Relaxed point defects in Ti8C2N (C2/m)

Each is one defect in a periodic cell, named by the atoms that it adds and removes. Nearby atoms may have rearranged, and its site needn't be the most stable one. Unless it was free, the lattice is the bulk crystal's, which may come from another functional.

One interstitial He atom (C4HeN2Ti16), relaxed in r2SCAN with the lattice free:
23
Lattice="-0.024 7.1136 0.0091 -4.6638 -10.6601 -4.5518 -0.1698 7.1255 9.106" pbc="T T T"
N -4.662 -3.628 -4.518
Ti -3.642 -2.149 -3.474
C -3.595 -7.179 -3.365
Ti -3.697 -5.097 -3.41
Ti -3.071 -3.656 -1.153
Ti -3.713 -0.057 -1.097
N -4.75 -3.621 0.038
Ti -3.814 -2.149 1.097
Ti -3.809 2.024 1.123
Ti -1.015 3.344 1.135
C -3.682 -0.05 1.182
Ti -1.62 0.105 1.216
He -2.108 5.307 1.913
Ti -3.193 3.334 3.405
C -1.146 3.476 3.418
Ti -3.796 0.032 3.481
Ti -1.009 1.39 3.494
Ti -1.064 5.573 3.571
Ti -1.11 3.467 5.713
Ti -1.758 7.092 5.783
Ti -1.093 8.524 8.028
C -1.226 10.609 7.981
Ti -1.149 5.577 8.055
